Relaxed surfaces of PbYBiZrO6 (P1)

Miller indices refer to the conventional cell with roughly a = 5.4 Å, b = 5.4 Å, c = 10.5 Å, alpha = 92.0°, beta = 90.2°, gamma = 90.0°. A slab's termination, or an adsorbate's site, needn't be the most stable one. Unless it was free, the lattice is the bulk crystal's, which may come from another functional.

A (001) slab (2 Bi, 12 O, 2 Pb, 2 Y and 2 Zr atoms), relaxed in r2SCAN+rVV10 with the first 8 atoms held:
20
Lattice="5.3713 0 0 0.0022 5.3822 0 0 0 22.9863" pbc="T T F"
Zr 0.049 2.419 10.347
Zr 2.545 5.108 10.348
O 3.903 0.981 11.248
O 4.046 3.671 11.25
O 1.188 1.091 11.454
O 1.384 3.788 11.456
Y 2.656 2.368 12.729
Y 5.291 5.058 12.731
Pb 0.008 0.001 7.645
Bi 2.598 2.711 7.816
O 4.378 1.847 8.593
O 3.55 4.496 8.585
O 1.585 1.201 8.983
O 1.07 3.833 8.968
O 4.004 1.041 14.087
O 3.976 3.698 14.094
O 1.291 1.026 14.161
O 1.257 3.686 14.152
Bi 5.312 2.36 15.161
Pb 2.637 5.05 15.343
